Relaxed structures from a DFT study of these cases:
- Mo(CO)6 adsorbed on a full inhibitor layer of benzotriazole (bound by benzotriazole + OH* → C6H4N3* + H2O; 2.1 per nm²) on amorphous SiO2 with 4.1 OH per nm²
- the reaction Mo(CO)6 → Mo(CO)5* + CO at a full inhibitor layer of benzotriazole (bound by benzotriazole + OH* → C6H4N3* + H2O; 2.1 per nm²) on amorphous SiO2 with 4.1 OH per nm²
- the reaction [C6H4N3]* + Mo(CO)6 → [C6H4N3]Mo(CO)5* + CO at a full inhibitor layer of benzotriazole (bound by benzotriazole + OH* → C6H4N3* + H2O; 2.1 per nm²) on amorphous SiO2 with 4.1 OH per nm²
- the reaction Mo(CO)6 → Mo(CO)5* + CO at a full inhibitor layer of benzotriazole (bound by benzotriazole + OH* → C6H4N3* + H2O; 2.1 per nm²), less one molecule per cell, on amorphous SiO2 with 4.1 OH per nm²
- Mo(CO)6 adsorbed on a full inhibitor layer of benzotriazole (bound by benzotriazole + OH* → C6H4N3* + H2O; 2.1 per nm²), less one molecule per cell, on amorphous SiO2 with 4.1 OH per nm²
- the reaction [C6H4N3]* + Mo(CO)6 → [C6H4N3]Mo(CO)5* + CO at a full inhibitor layer of benzotriazole (bound by benzotriazole + OH* → C6H4N3* + H2O; 2.1 per nm²), less one molecule per cell, on amorphous SiO2 with 4.1 OH per nm²

They can include metastable forms and reference structures, such as a clean host or a free molecule. Learned potentials proposed many of the starting structures, and made any amorphous part.

A slab (C23H21MoN9O62Si29), relaxed in r2SCAN+rVV10 with the first 34 atoms held:
145
Lattice="12.0481 0 0 -0.1842 12.0409 0 0 0 30" pbc="T T F"
H 6.495 8.504 6
H 1.397 2.37 6.221
H 5.891 4.253 6.189
H 11.44 11.547 6.235
O 0.269 11.591 6.618
O 0.771 2.226 6.933
O 8.161 3.645 7.092
H 10.633 4.226 7.212
Si 6.606 3.958 7.436
Si 6.571 8.685 7.449
Si 0.771 0.764 7.654
O 7.192 10.182 7.744
H 2.94 4.14 7.884
Si 9.444 3.98 8.027
O 5.941 2.668 8.148
O 7.549 7.546 8.092
O 5.076 8.57 8.086
O 2.237 0.405 8.21
O 6.488 5.182 8.481
O 9.145 0.083 8.704
O 11.695 0.874 8.784
O 9.067 5.368 8.81
O 3.884 10.753 8.875
O 9.703 2.679 8.951
Si 7.654 6.183 8.968
Si 7.948 10.878 9.001
Si 3.326 0.06 9.346
Si 10.2 1.178 9.301
Si 4.285 9.267 9.312
O 8.806 9.659 9.647
O 2.968 8.441 9.835
O 6.863 11.426 10.101
O 5.329 9.28 10.562
O 2.308 11.819 10.685
Si 3.011 4.297 9.333
O 3.008 5.893 9.471
O 4.471 1.163 9.657
Si 5.361 2.513 9.662
O 4.382 3.745 9.989
O 1.8 3.601 10.157
O 7.292 6.464 10.511
Si 2.852 7.024 10.582
O 6.545 2.613 10.776
O 10.347 1.11 10.907
Si 9.209 9.481 11.21
O 1.415 6.788 11.309
O 10.693 10.009 11.482
O 11.738 3.293 11.578
O 4.139 7.035 11.584
Si 1.311 3.319 11.68
O 9.021 7.962 11.716
Si 7.105 11.474 11.714
O 9.038 3.172 11.79
Si 10.46 2.373 11.927
Si 7.672 7.094 11.934
Si 4.975 8.402 11.922
Si 7.597 2.435 11.994
Si 2.007 0.291 12.139
O 7.935 0.858 12.09
O 8.18 10.35 12.084
O 1.963 1.924 12.212
O 0.325 11.807 12.354
O 6.415 7.953 12.525
O 1.739 4.576 12.65
O 5.868 11.259 12.732
Si 1.216 6.115 12.779
Si 11.397 10.623 12.804
O 3.993 9.244 12.882
O 8.021 5.926 12.992
O 2.777 11.626 13.239
O 10.734 1.841 13.424
O 11.755 6.066 13.419
O 0.178 9.359 13.388
O 7.045 2.82 13.469
O 1.94 7.22 13.736
O 10.281 11.284 13.802
Si 3.373 10.298 13.95
Si 10.21 0.717 14.447
Si 1.145 8.509 14.372
Si 5.974 11.268 14.387
Si 8.506 5.849 14.515
Si 7.315 1.948 14.829
O 6.238 0.758 14.859
O 8.753 1.193 14.925
O 8.925 4.344 14.881
Si 11.278 6.559 14.896
O 9.703 6.885 14.855
O 2.268 9.54 14.874
O 7.224 10.438 14.946
O 4.557 10.728 14.944
H 7.192 9.495 15.175
O 0.108 7.813 15.428
N 7.123 6.35 15.507
N 6.138 5.453 15.671
N 0.43 0.264 15.775
H 9.336 4.296 15.772
N 11.21 0.683 15.902
H 6.693 3.808 15.916
N 6.842 7.592 15.891
O 3.403 2.05 16.043
O 6.997 2.881 16.132
N 11.51 5.263 16.086
C 5.129 6.167 16.207
N 0.685 4.821 16.368
H 3.439 4.806 16.371
C 5.588 7.502 16.38
C 3.826 5.795 16.573
C 4.262 2.131 16.794
H 2.692 11.404 16.927
C 0.807 0.032 17.044
N 10.56 4.988 17.002
C 4.793 8.473 17.01
N 10.716 0.726 17.143
C 3.062 6.764 17.174
H 5.157 9.475 17.167
C 3.545 8.075 17.411
H 2.051 6.526 17.474
C 0.543 4.212 17.561
C 1.845 11.611 17.569
C 6.268 0.247 17.88
C 11.748 0.311 17.897
H 2.889 8.786 17.9
O 6.351 11.173 17.937
C 11.228 4.322 17.959
Mo 5.869 2.225 18.086
H 2.537 3.537 18.133
C 1.494 3.611 18.408
C 5.631 4.161 18.719
C 1.902 11.427 18.927
C 10.783 3.841 19.201
C 11.827 0.103 19.287
C 7.476 2.137 19.326
O 5.532 5.171 19.253
H 2.823 11.078 19.381
H 9.752 3.942 19.504
C 4.754 1.751 19.61
C 1.044 3.158 19.621
C 0.789 11.681 19.775
H 10.976 0.3 19.926
C 11.73 3.274 20.012
O 8.312 1.988 20.098
H 1.745 2.697 20.305
O 4.085 1.487 20.516
H 0.903 11.507 20.838
H 11.44 2.902 20.987

A slab (C24H21MoN9O63Si29), relaxed in r2SCAN+rVV10 with the first 34 atoms held:
147
Lattice="12.0481 0 0 -0.1842 12.0409 0 0 0 30" pbc="T T F"
H 6.495 8.504 6
H 1.397 2.37 6.221
H 5.891 4.253 6.189
H 11.44 11.547 6.235
O 0.269 11.591 6.618
O 0.771 2.226 6.933
O 8.161 3.645 7.092
H 10.633 4.226 7.212
Si 6.606 3.958 7.436
Si 6.571 8.685 7.449
Si 0.771 0.764 7.654
O 7.192 10.182 7.744
H 2.94 4.14 7.884
Si 9.444 3.98 8.027
O 5.941 2.668 8.148
O 7.549 7.546 8.092
O 5.076 8.57 8.086
O 2.237 0.405 8.21
O 6.488 5.182 8.481
O 9.145 0.083 8.704
O 11.695 0.874 8.784
O 9.067 5.368 8.81
O 3.884 10.753 8.875
O 9.703 2.679 8.951
Si 7.654 6.183 8.968
Si 7.948 10.878 9.001
Si 3.326 0.06 9.346
Si 10.2 1.178 9.301
Si 4.285 9.267 9.312
O 8.806 9.659 9.647
O 2.968 8.441 9.835
O 6.863 11.426 10.101
O 5.329 9.28 10.562
O 2.308 11.819 10.685
Si 3.015 4.298 9.326
O 3.029 5.895 9.457
O 4.466 1.162 9.651
Si 5.357 2.51 9.661
O 4.378 3.742 9.989
O 1.793 3.608 10.138
O 7.299 6.462 10.516
Si 2.857 7.02 10.569
O 6.519 2.592 10.791
O 10.352 1.134 10.906
Si 9.189 9.481 11.22
O 1.408 6.77 11.271
O 10.666 10.027 11.511
O 11.732 3.326 11.555
O 4.13 7.038 11.587
O 8.995 3.209 11.72
Si 1.306 3.325 11.661
O 9.015 7.961 11.725
Si 7.1 11.487 11.716
Si 10.425 2.435 11.883
Si 7.67 7.087 11.948
Si 4.97 8.405 11.924
Si 7.584 2.433 12.002
Si 1.997 0.299 12.128
O 7.958 0.859 12.084
O 8.156 10.344 12.095
O 1.962 1.931 12.191
O 0.311 11.831 12.343
O 6.407 7.948 12.528
O 1.773 4.572 12.628
Si 1.23 6.106 12.744
O 5.849 11.289 12.721
Si 11.378 10.658 12.814
O 3.984 9.255 12.879
O 8.022 5.927 13.011
O 2.731 11.623 13.254
O 10.626 1.957 13.398
O 11.785 6.007 13.406
O 0.152 9.408 13.441
O 7.049 2.795 13.481
O 1.935 7.239 13.684
O 10.312 11.397 13.815
Si 3.355 10.297 13.956
Si 10.222 0.825 14.444
Si 1.132 8.501 14.363
Si 5.943 11.304 14.38
Si 8.511 5.72 14.522
O 8.866 4.195 14.828
O 6.251 0.77 14.872
Si 7.315 1.982 14.895
Si 11.358 6.441 14.916
O 9.776 6.625 14.946
O 2.259 9.523 14.884
O 4.529 10.757 14.934
O 8.778 1.207 15.02
O 9.558 9.165 15.042
H 7.192 9.483 14.999
O 7.166 10.452 14.965
N 0.529 1.662 15.305
H 3.233 2.426 15.444
O 0.128 7.747 15.409
H 9.486 4.125 15.615
N 7.191 6.321 15.553
N 11.516 0.961 15.703
N 6.218 5.482 15.918
N 6.998 7.602 15.866
C 9.787 9.763 15.988
H 6.692 3.772 16.085
N 11.719 5.173 16.117
C 1.502 1.332 16.167
C 2.849 1.739 16.189
O 6.955 2.831 16.203
C 5.313 6.271 16.525
C 5.815 7.601 16.513
N 10.761 4.402 16.66
N 0.859 5.107 16.707
N 11.733 0.173 16.782
H 3.658 4.963 17.023
C 0.98 0.407 17.107
C 4.059 5.966 17.075
C 5.104 8.652 17.119
H 5.495 9.66 17.136
C 3.642 1.198 17.168
H 4.695 1.454 17.205
C 3.363 7.011 17.629
C 11.371 3.794 17.689
C 0.675 4.239 17.718
C 3.887 8.33 17.665
C 8.441 11.777 17.69
O 7.591 0.223 17.764
Mo 10.163 10.661 17.772
H 2.377 6.837 18.037
C 3.115 0.296 18.129
H 3.286 9.107 18.123
C 11.689 9.349 18.076
C 1.615 11.935 18.129
O 0.419 8.548 18.347
C 8.997 9.273 18.546
H 9.825 2.6 18.646
C 10.861 2.916 18.661
C 1.56 3.803 18.722
H 2.59 4.132 18.757
H 1.232 11.256 18.877
H 3.597 11.953 18.893
O 8.307 8.456 18.976
O 5.701 3.467 19.072
C 6.824 3.405 19.151
C 11.736 2.527 19.643
C 1.043 2.956 19.667
C 10.488 11.305 19.684
H 11.392 1.878 20.436
H 1.68 2.602 20.468
O 10.62 11.528 20.802

A slab (C23H21MoN9O62Si29), relaxed in r2SCAN+rVV10 with the first 34 atoms held:
145
Lattice="12.0481 0 0 -0.1842 12.0409 0 0 0 30" pbc="T T F"
H 6.495 8.504 6
H 1.397 2.37 6.221
H 5.891 4.253 6.189
H 11.44 11.547 6.235
O 0.269 11.591 6.618
O 0.771 2.226 6.933
O 8.161 3.645 7.092
H 10.633 4.226 7.212
Si 6.606 3.958 7.436
Si 6.571 8.685 7.449
Si 0.771 0.764 7.654
O 7.192 10.182 7.744
H 2.94 4.14 7.884
Si 9.444 3.98 8.027
O 5.941 2.668 8.148
O 7.549 7.546 8.092
O 5.076 8.57 8.086
O 2.237 0.405 8.21
O 6.488 5.182 8.481
O 9.145 0.083 8.704
O 11.695 0.874 8.784
O 9.067 5.368 8.81
O 3.884 10.753 8.875
O 9.703 2.679 8.951
Si 7.654 6.183 8.968
Si 7.948 10.878 9.001
Si 3.326 0.06 9.346
Si 10.2 1.178 9.301
Si 4.285 9.267 9.312
O 8.806 9.659 9.647
O 2.968 8.441 9.835
O 6.863 11.426 10.101
O 5.329 9.28 10.562
O 2.308 11.819 10.685
Si 3.016 4.297 9.326
O 3.03 5.894 9.457
O 4.466 1.162 9.651
Si 5.358 2.509 9.662
O 4.379 3.742 9.989
O 1.793 3.607 10.138
O 7.298 6.463 10.515
Si 2.857 7.02 10.569
O 6.519 2.591 10.794
O 10.352 1.134 10.906
Si 9.188 9.48 11.219
O 1.408 6.77 11.27
O 10.667 10.024 11.508
O 11.731 3.326 11.554
O 4.129 7.038 11.588
O 8.994 3.207 11.725
Si 1.306 3.324 11.66
O 9.015 7.96 11.724
Si 7.099 11.486 11.716
Si 10.425 2.433 11.884
Si 7.669 7.086 11.947
Si 4.97 8.404 11.924
Si 7.582 2.431 12.007
Si 1.997 0.299 12.128
O 7.959 0.858 12.084
O 8.155 10.343 12.094
O 1.961 1.93 12.191
O 0.31 11.83 12.34
O 6.407 7.948 12.528
O 1.772 4.571 12.627
Si 1.229 6.104 12.743
O 5.848 11.291 12.721
Si 11.38 10.656 12.809
O 3.985 9.255 12.88
O 8.024 5.925 13.007
O 2.728 11.622 13.254
O 10.632 1.954 13.398
O 11.784 6.005 13.404
O 0.156 9.408 13.436
O 7.047 2.79 13.486
O 1.934 7.236 13.684
O 10.312 11.393 13.809
Si 3.354 10.297 13.956
Si 10.225 0.821 14.442
Si 1.133 8.5 14.361
Si 5.943 11.305 14.38
Si 8.511 5.711 14.518
O 8.869 4.186 14.815
O 6.254 0.768 14.878
Si 7.319 1.98 14.902
Si 11.358 6.439 14.914
O 9.776 6.614 14.949
O 2.26 9.521 14.884
O 4.528 10.759 14.934
O 8.782 1.201 15.019
O 9.554 9.152 15.002
H 7.189 9.477 14.984
O 7.163 10.446 14.961
N 0.53 1.656 15.316
O 0.125 7.747 15.405
H 3.229 2.433 15.479
N 7.191 6.311 15.548
H 9.502 4.109 15.592
N 11.519 0.947 15.701
N 6.215 5.476 15.916
N 7.003 7.594 15.858
C 9.789 9.736 15.956
H 6.703 3.76 16.111
N 11.726 5.174 16.118
C 1.5 1.323 16.181
C 2.844 1.738 16.216
O 6.976 2.822 16.218
C 5.315 6.27 16.522
C 5.821 7.598 16.507
N 10.78 4.368 16.629
N 0.852 5.139 16.738
N 11.733 0.149 16.774
H 3.653 4.971 17.027
C 0.977 0.386 17.109
C 4.061 5.973 17.076
C 5.116 8.654 17.112
H 5.512 9.66 17.126
C 3.634 1.194 17.197
H 4.685 1.456 17.244
C 3.37 7.022 17.629
O 7.579 0.153 17.741
C 11.382 3.768 17.666
C 0.67 4.255 17.734
C 3.899 8.339 17.661
Mo 10.167 10.619 17.748
C 8.434 11.718 17.666
H 2.383 6.854 18.038
C 3.104 0.282 18.146
H 3.302 9.12 18.118
C 11.702 9.319 18.057
C 1.608 11.912 18.133
O 0.435 8.525 18.336
C 9.013 9.219 18.518
H 9.857 2.501 18.562
C 10.878 2.86 18.614
C 1.542 3.837 18.757
H 2.557 4.205 18.822
O 8.336 8.392 18.948
H 1.224 11.224 18.873
H 3.583 11.937 18.912
C 11.74 2.488 19.614
C 1.03 2.963 19.679
C 10.473 11.262 19.661
H 11.399 1.814 20.387
H 1.657 2.621 20.493
O 10.593 11.49 20.78

A slab (C18H18MoN6O64Si29), relaxed in r2SCAN+rVV10 with the first 34 atoms held:
136
Lattice="12.0481 0 0 -0.1842 12.0409 0 0 0 27.5" pbc="T T F"
H 6.495 8.504 6
H 1.397 2.37 6.221
H 5.891 4.253 6.189
H 11.44 11.547 6.235
O 0.269 11.591 6.618
O 0.771 2.226 6.933
O 8.161 3.645 7.092
H 10.633 4.226 7.212
Si 6.606 3.958 7.436
Si 6.571 8.685 7.449
Si 0.771 0.764 7.654
O 7.192 10.182 7.743
H 2.94 4.14 7.884
Si 9.444 3.98 8.027
O 5.941 2.668 8.148
O 7.549 7.546 8.092
O 5.076 8.57 8.086
O 2.237 0.405 8.21
O 6.488 5.182 8.481
O 9.145 0.083 8.704
O 11.695 0.874 8.784
O 9.067 5.368 8.81
O 3.884 10.753 8.875
O 9.703 2.679 8.951
Si 7.654 6.183 8.968
Si 7.948 10.878 9
Si 3.326 0.06 9.347
Si 10.2 1.178 9.301
Si 4.285 9.267 9.312
O 8.806 9.659 9.647
O 2.968 8.441 9.835
O 6.863 11.426 10.101
O 5.329 9.28 10.562
O 2.308 11.819 10.685
Si 3.009 4.304 9.33
O 3.005 5.898 9.473
O 4.466 1.165 9.655
Si 5.355 2.515 9.662
O 4.379 3.75 9.985
O 1.798 3.606 10.152
O 7.31 6.446 10.524
Si 2.844 7.027 10.587
O 6.514 2.605 10.802
O 10.346 1.116 10.901
Si 9.208 9.478 11.212
O 1.405 6.798 11.304
O 11.715 3.32 11.536
O 10.691 10.011 11.482
O 4.133 7.037 11.588
O 9.008 3.198 11.738
Si 1.287 3.336 11.668
O 9.023 7.96 11.714
Si 7.111 11.475 11.716
Si 10.433 2.409 11.88
Si 4.974 8.4 11.919
Si 7.594 2.426 11.993
Si 7.68 7.088 11.95
Si 2 0.301 12.13
O 7.962 0.855 12.062
O 8.178 10.345 12.091
O 1.93 1.934 12.208
O 0.328 11.802 12.352
O 6.414 7.952 12.52
O 1.696 4.586 12.65
Si 1.177 6.134 12.777
Si 11.421 10.597 12.8
O 5.885 11.293 12.758
O 3.996 9.263 12.869
O 8.029 5.962 13.055
O 2.77 11.648 13.241
O 10.676 1.882 13.375
O 11.723 6.134 13.406
O 0.2 9.334 13.366
O 7.1 2.762 13.501
O 1.949 7.208 13.738
O 10.338 11.279 13.817
Si 3.357 10.305 13.937
Si 10.26 0.72 14.398
Si 1.146 8.492 14.381
Si 5.958 11.268 14.415
Si 8.546 5.888 14.577
O 6.242 0.741 14.945
O 8.787 1.06 14.923
Si 7.373 1.871 14.855
O 9.731 6.935 14.883
O 2.266 9.542 14.865
O 4.531 10.736 14.942
O 9.086 4.444 14.997
Si 11.312 6.528 14.96
O 7.166 10.382 14.992
H 7.082 9.42 15.114
O 0.141 7.812 15.459
H 8.585 3.85 15.6
N 7.112 6.308 15.567
N 11.407 0.929 15.731
N 0.444 0.152 15.825
N 6.664 7.538 15.818
H 11.175 4.503 15.906
N 6.259 5.32 15.863
O 11.646 5.342 16
O 7.334 2.859 16.134
H 6.767 3.674 16.061
O 9.915 9.649 16.104
C 5.436 7.337 16.347
N 11.42 2.059 16.446
C 5.176 5.941 16.356
C 1.228 0.815 16.694
H 3.753 4.349 16.782
C 3.956 5.413 16.809
C 4.492 8.244 16.86
H 4.679 9.307 16.874
H 2.851 11.655 16.87
C 0.553 2.007 17.088
C 9.452 9.778 17.136
C 2.511 0.507 17.184
C 3.034 6.319 17.268
C 3.308 7.711 17.31
H 2.063 5.97 17.599
H 2.543 8.375 17.695
O 6.023 11.354 17.9
C 1.133 2.904 18.003
C 3.066 1.404 18.063
H 0.612 3.801 18.311
C 6.98 10.864 18.289
H 4.057 1.215 18.457
C 2.381 2.581 18.474
O 7.419 7.073 18.866
C 7.854 8.128 18.918
Mo 8.689 10 19.033
O 10.269 0.83 19.237
H 2.871 3.241 19.18
C 9.576 11.853 19.158
C 10.409 9.153 19.763
O 11.371 8.678 20.155
C 7.963 10.208 20.94
O 7.561 10.328 22.002

A slab (C18H18MoN6O64Si29), relaxed in r2SCAN+rVV10 with the first 34 atoms held:
136
Lattice="12.0481 0 0 -0.1842 12.0409 0 0 0 27.5" pbc="T T F"
H 6.495 8.504 6
H 1.397 2.37 6.221
H 5.891 4.253 6.189
H 11.44 11.547 6.235
O 0.269 11.591 6.618
O 0.771 2.226 6.933
O 8.161 3.645 7.092
H 10.633 4.226 7.212
Si 6.606 3.958 7.436
Si 6.571 8.685 7.449
Si 0.771 0.764 7.654
O 7.192 10.182 7.743
H 2.94 4.14 7.884
Si 9.444 3.98 8.027
O 5.941 2.668 8.148
O 7.549 7.546 8.092
O 5.076 8.57 8.086
O 2.237 0.405 8.21
O 6.488 5.182 8.481
O 9.145 0.083 8.704
O 11.695 0.874 8.784
O 9.067 5.368 8.81
O 3.884 10.753 8.875
O 9.703 2.679 8.951
Si 7.654 6.183 8.968
Si 7.948 10.878 9
Si 3.326 0.06 9.347
Si 10.2 1.178 9.301
Si 4.285 9.267 9.312
O 8.806 9.659 9.647
O 2.968 8.441 9.835
O 6.863 11.426 10.101
O 5.329 9.28 10.562
O 2.308 11.819 10.685
Si 3.01 4.302 9.33
O 3.003 5.897 9.474
O 4.466 1.166 9.658
Si 5.355 2.516 9.658
O 4.38 3.75 9.985
O 1.801 3.598 10.15
O 7.311 6.451 10.523
Si 2.846 7.027 10.587
O 6.531 2.617 10.777
O 10.348 1.113 10.901
Si 9.207 9.484 11.214
O 1.41 6.798 11.309
O 11.722 3.316 11.535
O 10.684 10.026 11.502
O 4.137 7.036 11.586
Si 1.293 3.329 11.667
O 9.023 7.966 11.714
Si 7.108 11.477 11.715
O 9.021 3.189 11.768
Si 10.447 2.398 11.891
Si 7.681 7.093 11.949
Si 4.975 8.401 11.92
O 7.956 0.86 12.047
Si 7.594 2.43 11.98
Si 2.008 0.295 12.135
O 8.18 10.353 12.094
O 1.935 1.927 12.209
O 0.337 11.793 12.375
O 6.415 7.957 12.52
O 1.706 4.579 12.647
Si 1.183 6.126 12.778
Si 11.428 10.589 12.821
O 5.885 11.292 12.76
O 3.994 9.259 12.873
O 8.029 5.966 13.048
O 2.774 11.64 13.25
O 10.733 1.852 13.374
O 11.727 6.123 13.4
O 0.21 9.319 13.365
O 7.047 2.765 13.469
O 1.955 7.193 13.747
O 10.385 11.263 13.891
Si 3.362 10.295 13.951
Si 10.266 0.724 14.41
Si 1.149 8.476 14.388
Si 5.965 11.258 14.417
Si 8.556 5.869 14.564
O 8.764 1.078 14.83
Si 7.35 1.877 14.815
O 6.234 0.734 14.949
O 9.092 4.407 14.926
O 9.739 6.913 14.888
O 2.264 9.533 14.873
Si 11.319 6.504 14.959
O 7.185 10.391 14.989
O 4.541 10.72 14.95
H 7.13 9.434 15.148
O 0.132 7.801 15.458
H 8.638 3.838 15.58
N 7.134 6.278 15.576
N 11.294 1.002 15.827
H 11.302 4.425 15.846
N 6.249 5.315 15.865
N 6.742 7.517 15.866
H 6.769 3.694 16.017
O 11.67 5.312 15.984
O 7.318 2.861 16.098
N 11.971 0.039 16.447
N 11.385 2.233 16.353
C 5.2 5.968 16.396
C 5.518 7.353 16.414
H 3.704 4.439 16.809
O 4.127 1.937 16.911
C 3.962 5.489 16.859
C 4.623 8.293 16.953
H 4.863 9.346 16.987
C 3.088 6.429 17.345
C 0.144 2.056 17.414
C 3.422 7.808 17.407
C 0.508 0.681 17.474
O 8.353 -0.001 17.634
H 2.106 6.118 17.682
C 4.821 1.72 17.791
H 2.694 8.498 17.815
C 7.492 0.457 18.223
H 0.328 4.022 18.318
C 0.604 2.977 18.373
C 1.327 0.19 18.507
H 1.409 11.183 18.561
O 7.451 4.162 18.928
C 6.965 3.145 19.109
C 1.746 1.099 19.446
Mo 6.042 1.33 19.404
C 1.396 2.475 19.376
C 4.868 11.587 19.607
O 4.282 10.608 19.686
H 1.762 3.14 20.149
H 2.354 0.763 20.277
C 4.743 2.25 20.686
C 7.234 0.915 21.021
O 4.063 2.775 21.441
O 7.889 0.676 21.925

A slab (C18H18MoN6O64Si29), relaxed in r2SCAN+rVV10 with the first 34 atoms held:
136
Lattice="12.0481 0 0 -0.1842 12.0409 0 0 0 27.5" pbc="T T F"
H 6.495 8.504 6
H 1.397 2.37 6.221
H 5.891 4.253 6.189
H 11.44 11.547 6.235
O 0.269 11.591 6.618
O 0.771 2.226 6.933
O 8.161 3.645 7.092
H 10.633 4.226 7.212
Si 6.606 3.958 7.436
Si 6.571 8.685 7.449
Si 0.771 0.764 7.654
O 7.192 10.182 7.743
H 2.94 4.14 7.884
Si 9.444 3.98 8.027
O 5.941 2.668 8.148
O 7.549 7.546 8.092
O 5.076 8.57 8.086
O 2.237 0.405 8.21
O 6.488 5.182 8.481
O 9.145 0.083 8.704
O 11.695 0.874 8.784
O 9.067 5.368 8.81
O 3.884 10.753 8.875
O 9.703 2.679 8.951
Si 7.654 6.183 8.968
Si 7.948 10.878 9
Si 3.326 0.06 9.347
Si 10.2 1.178 9.301
Si 4.285 9.267 9.312
O 8.806 9.659 9.647
O 2.968 8.441 9.835
O 6.863 11.426 10.101
O 5.329 9.28 10.562
O 2.308 11.819 10.685
Si 3.012 4.303 9.329
O 3.008 5.898 9.471
O 4.465 1.166 9.655
Si 5.354 2.515 9.66
O 4.381 3.751 9.985
O 1.801 3.602 10.148
O 7.31 6.446 10.524
Si 2.845 7.027 10.585
O 6.517 2.603 10.794
O 10.348 1.122 10.902
Si 9.206 9.478 11.212
O 1.403 6.795 11.298
O 11.719 3.327 11.528
O 10.689 10.011 11.483
O 4.131 7.037 11.588
O 9.006 3.204 11.733
Si 1.291 3.335 11.664
O 9.023 7.96 11.715
Si 7.11 11.477 11.717
Si 10.434 2.42 11.877
Si 4.975 8.399 11.92
Si 7.593 2.429 11.988
Si 7.682 7.085 11.951
Si 2 0.299 12.131
O 7.962 0.858 12.063
O 8.173 10.342 12.09
O 1.929 1.932 12.207
O 0.328 11.802 12.356
O 6.414 7.947 12.522
O 1.706 4.585 12.644
Si 1.18 6.131 12.771
Si 11.407 10.608 12.804
O 5.883 11.297 12.759
O 3.999 9.262 12.874
O 8.039 5.956 13.048
O 2.764 11.641 13.244
O 10.677 1.91 13.378
O 11.728 6.113 13.406
O 0.173 9.346 13.396
O 7.083 2.773 13.487
O 1.94 7.216 13.729
O 10.31 11.315 13.786
Si 3.356 10.3 13.943
Si 10.245 0.746 14.391
Si 1.134 8.492 14.386
Si 5.95 11.282 14.416
Si 8.553 5.867 14.57
Si 7.352 1.894 14.849
O 6.225 0.758 14.94
O 8.776 1.101 14.919
O 9.745 6.899 14.892
O 2.263 9.534 14.869
O 4.528 10.739 14.945
O 9.076 4.415 14.984
Si 11.326 6.496 14.964
O 7.165 10.421 15.011
H 7.122 9.456 15.114
O 0.141 7.791 15.465
H 8.572 3.849 15.61
N 7.128 6.316 15.557
N 11.402 0.914 15.723
N 6.234 5.365 15.845
O 9.825 9.582 15.819
N 0.338 0.025 15.897
H 11.244 4.452 15.901
N 6.758 7.559 15.862
H 6.726 3.697 16.044
O 11.672 5.314 16.002
O 7.292 2.884 16.125
N 11.53 2.077 16.373
C 5.199 6.027 16.39
C 5.535 7.408 16.418
C 1.173 0.646 16.747
H 3.698 4.506 16.806
C 3.961 5.555 16.857
C 9.709 9.428 16.939
C 0.637 1.931 17.048
C 4.653 8.351 16.972
H 4.905 9.401 17.015
H 2.624 11.287 17.053
C 2.395 0.217 17.297
C 3.1 6.498 17.36
C 3.451 7.873 17.432
H 2.12 6.198 17.709
C 1.307 2.814 17.915
H 2.73 8.562 17.854
C 3.037 1.096 18.133
H 0.895 3.789 18.144
C 2.496 2.375 18.441
O 8.221 6.295 18.435
H 3.987 0.817 18.572
C 8.673 7.325 18.637
O 6.644 10.565 18.776
C 7.668 10.064 18.856
O 0.351 7.797 18.997
C 11.366 8.286 18.994
Mo 9.515 9.168 18.962
H 3.05 3.019 19.114
C 10.399 11.01 19.216
O 10.901 12.028 19.329
C 9.323 8.929 20.995
O 9.222 8.803 22.126
